Relaxed point defects in Sb8Se9S3 (P-1)

Each is one defect in a periodic cell, named by the atoms that it adds and removes. Nearby atoms may have rearranged, and its site needn't be the most stable one. Unless it was free, the lattice is the bulk crystal's, which may come from another functional.

One interstitial F atom (FS12Sb32Se36, charge -1), loosely relaxed in r2SCAN+rVV10:
81
Lattice="3.9864 -0.0752 11.9269 7.8904 11.5431 -0.0121 -7.9058 11.5371 0.0012" pbc="T T T"
Sb 0.831 13.071 0.011
Sb -1.027 9.248 0.227
Sb 3.018 9.554 0.246
Sb -5.088 9.564 0.27
Sb -0.983 21.116 0.338
Se -1.006 4.298 0.634
S 2.913 4.451 0.571
Se -1.001 15.86 0.62
S 2.987 16.028 0.584
S 1.072 10.776 1.281
F -0.953 12.873 1.354
S 0.912 22.38 1.398
Se -3.101 10.857 1.477
Se 4.951 10.948 1.54
Sb -3.001 17.637 1.628
Sb -3.07 6.183 1.674
Sb 1.048 6.231 1.732
Sb 0.953 17.722 1.69
Se -1.04 19.526 2.446
Se -0.986 8.055 2.519
Se 2.974 8.052 2.474
Se 2.903 19.592 2.474
Se 0.988 2.16 3.453
Se 1.037 13.747 3.495
Se -2.979 13.779 3.484
Se 4.993 13.771 3.491
Sb -4.892 11.923 4.23
Sb -0.981 11.97 4.171
Sb 3.021 11.953 4.234
Sb 6.885 11.883 4.265
Se 2.961 5.111 4.439
Se -0.976 5.154 4.392
Se -0.984 16.651 4.418
Se 2.983 16.652 4.462
Se 1.012 10.047 5.321
S -2.954 10.163 5.405
S 4.945 10.16 5.429
Se 1 21.528 5.355
Sb 0.97 3.755 5.585
Sb -2.966 15.322 5.664
Sb 0.992 15.324 5.67
Sb 4.969 15.349 5.668
Sb -0.969 7.745 6.267
Sb 6.917 7.739 6.255
Sb 2.986 7.76 6.311
Sb 3.013 19.363 6.3
S -0.965 12.915 6.454
S 6.931 12.873 6.52
Se 2.946 1.495 6.588
Se 2.989 13.048 6.601
Se 1.013 17.966 7.441
Se 1 6.404 7.469
Se 4.944 6.377 7.511
Se 4.976 17.925 7.488
Sb -2.921 11.185 7.637
Sb 0.953 11.131 7.682
Sb 8.846 11.109 7.716
Sb 4.986 11.164 7.674
Se -0.996 9.304 8.423
Se 6.899 9.26 8.441
Se 2.972 9.341 8.46
Se 2.998 20.89 8.47
Se 1.001 3.409 9.405
Se 4.985 3.454 9.438
Se 1.01 14.947 9.465
Se 5.008 14.958 9.523
Sb 2.993 16.674 10.107
Sb 2.969 5.198 10.168
Sb -0.785 16.793 10.21
Sb 6.853 16.75 10.183
Se 6.985 12.036 10.38
Se -0.962 12.081 10.399
S 2.998 12.172 10.42
S 10.887 12.189 10.518
Se 4.931 7.271 11.297
S 1.004 18.581 11.321
Se 4.936 18.722 11.252
S 1.093 7.236 11.417
Sb 4.957 1.885 11.575
Sb 8.93 13.394 11.589
Sb 1.175 13.098 11.892

One interstitial F atom (FS12Sb32Se36, charge +1), loosely relaxed in r2SCAN+rVV10:
81
Lattice="3.9864 -0.0752 11.9269 7.8904 11.5431 -0.0121 -7.9058 11.5371 0.0012" pbc="T T T"
Sb -4.916 9.524 0.289
Sb -0.887 9.511 0.336
Sb 2.992 9.557 0.321
Sb -0.896 21.104 0.315
S 3.053 4.361 0.528
S 3.04 15.897 0.497
Se -0.922 4.25 0.577
Se -0.922 15.735 0.581
S -6.852 10.822 1.365
S 1.054 10.788 1.387
Se -2.909 10.868 1.494
Se 4.994 10.913 1.51
Sb -2.966 6.087 1.61
Sb -2.963 17.629 1.606
Sb 1.039 17.771 1.685
Sb 1.079 6.184 1.785
Se -0.945 19.526 2.437
Se -0.936 7.94 2.466
Se 3.051 7.966 2.517
Se 3.005 19.541 2.471
Se -2.906 13.669 3.321
Se 1.002 13.64 3.438
Se 0.913 2.21 3.464
Se 4.875 13.727 3.468
F 3.979 4.897 3.988
Sb -1.048 11.821 4.197
Sb -4.921 11.864 4.209
Sb 2.94 11.908 4.162
Sb 6.867 11.894 4.165
Se -0.823 16.636 4.327
Se 2.877 16.634 4.385
Se -1.205 5.044 4.454
Se 0.934 9.926 5.328
S -3.035 10.197 5.344
Sb -2.869 15.337 5.341
Se 0.994 21.597 5.278
Se 2.038 5.582 5.475
S 4.942 10.001 5.539
Sb 0.984 15.229 5.601
Sb 4.757 15.337 5.655
Sb 0.544 3.431 5.764
Sb -1.147 7.702 6.159
Sb 7.005 7.712 6.29
Sb 3.253 8.174 6.285
Sb 2.924 19.234 6.284
S -1.03 12.903 6.42
Se 2.922 1.553 6.504
S 6.756 12.731 6.481
Se 2.911 12.882 6.583
Se 0.853 6.419 7.357
Se 5.012 6.412 7.372
Se 1.022 17.869 7.502
Se 4.843 17.868 7.484
Sb -3.001 11.159 7.623
Sb 0.862 11.101 7.657
Sb 8.862 11.099 7.676
Sb 4.956 11.144 7.763
Se -1.1 9.22 8.368
Se 2.947 20.87 8.414
Se 6.956 9.259 8.456
Se 2.909 9.333 8.579
Se 1.108 3.413 9.367
Se 5.069 3.452 9.379
Se 1.082 14.941 9.37
Se 5.084 14.969 9.408
Sb 3.097 5.221 10.125
Sb 3.044 16.752 10.147
Sb 7.089 5.312 10.223
Sb 7.058 16.828 10.197
Se -0.893 12.027 10.339
Se 7.015 12.03 10.374
S 3.073 0.612 10.487
S 3.074 12.157 10.51
Se 5.016 18.712 11.217
S 1.088 7.068 11.326
Se 5.042 7.134 11.316
S 1.095 18.563 11.287
Sb 5.016 1.86 11.511
Sb 9.024 13.426 11.544
Sb 1.115 13.415 11.554
Sb 5.001 13.424 11.557

One interstitial F atom (FS12Sb32Se36, atomic moments summing to 0.7 μB), loosely relaxed in r2SCAN+rVV10:
81
Lattice="3.9864 -0.0752 11.9269 7.8904 11.5431 -0.0121 -7.9058 11.5371 0.0012" pbc="T T T"
Sb 0.819 13.039 0.06
Sb -1.046 9.237 0.203
Sb -5.101 9.595 0.243
Sb 3.025 9.577 0.226
Sb -0.994 21.144 0.318
Se -1.004 4.297 0.645
S 2.918 4.452 0.59
S 2.994 16.043 0.576
Se -0.997 15.807 0.692
S 1.084 10.758 1.292
F -0.956 12.825 1.377
S 0.908 22.399 1.38
Se -3.114 10.839 1.466
Se 4.944 10.964 1.529
Sb -3 17.649 1.643
Sb -3.075 6.176 1.656
Sb 1.05 6.227 1.712
Sb 0.952 17.732 1.68
Se 2.985 8.053 2.44
Se -1.037 19.543 2.427
Se 2.887 19.595 2.435
Se -0.983 8.055 2.493
Se 0.986 2.165 3.457
Se 1.033 13.744 3.499
Se -2.976 13.771 3.495
Se 4.987 13.779 3.482
Sb -4.892 11.926 4.245
Sb -0.98 11.966 4.193
Sb 3.025 11.961 4.241
Sb 6.885 11.895 4.263
Se 2.964 5.118 4.434
Se -0.977 5.165 4.386
Se -0.986 16.66 4.409
Se 2.98 16.665 4.455
Se 1.013 10.031 5.316
Se 0.994 21.525 5.35
S -2.963 10.159 5.404
S 4.945 10.161 5.424
Sb 0.971 3.765 5.584
Sb -2.963 15.336 5.662
Sb 0.993 15.333 5.661
Sb 4.969 15.361 5.657
Sb -0.973 7.733 6.268
Sb 6.919 7.733 6.262
Sb 2.994 7.767 6.316
Sb 3.005 19.359 6.311
S -0.969 12.91 6.471
S 6.932 12.872 6.522
Se 2.945 1.501 6.597
Se 2.983 13.051 6.605
Se 1.005 6.408 7.474
Se 4.948 6.369 7.521
Se 4.966 17.917 7.5
Se 1.01 17.953 7.459
Sb -2.919 11.174 7.637
Sb 0.955 11.116 7.674
Sb 8.85 11.1 7.708
Sb 4.984 11.17 7.663
Se -0.997 9.299 8.427
Se 6.892 9.269 8.437
Se 2.969 9.342 8.466
Se 2.994 20.883 8.481
Se 1.013 3.42 9.403
Se 4.995 3.46 9.447
Se 1.001 14.951 9.485
Se 5.028 14.956 9.519
Sb 2.985 5.199 10.174
Sb 3.006 16.617 10.205
Sb -0.804 16.802 10.231
Sb 6.879 16.755 10.168
Se -0.946 12.107 10.381
Se 6.97 12.066 10.36
S 3.001 12.184 10.433
S 10.887 12.201 10.508
Se 4.898 18.701 11.211
Se 4.948 7.27 11.273
S 1.043 18.548 11.304
S 1.093 7.231 11.393
Sb 4.951 1.883 11.589
Sb 8.927 13.396 11.592
Sb 1.181 13.094 11.912
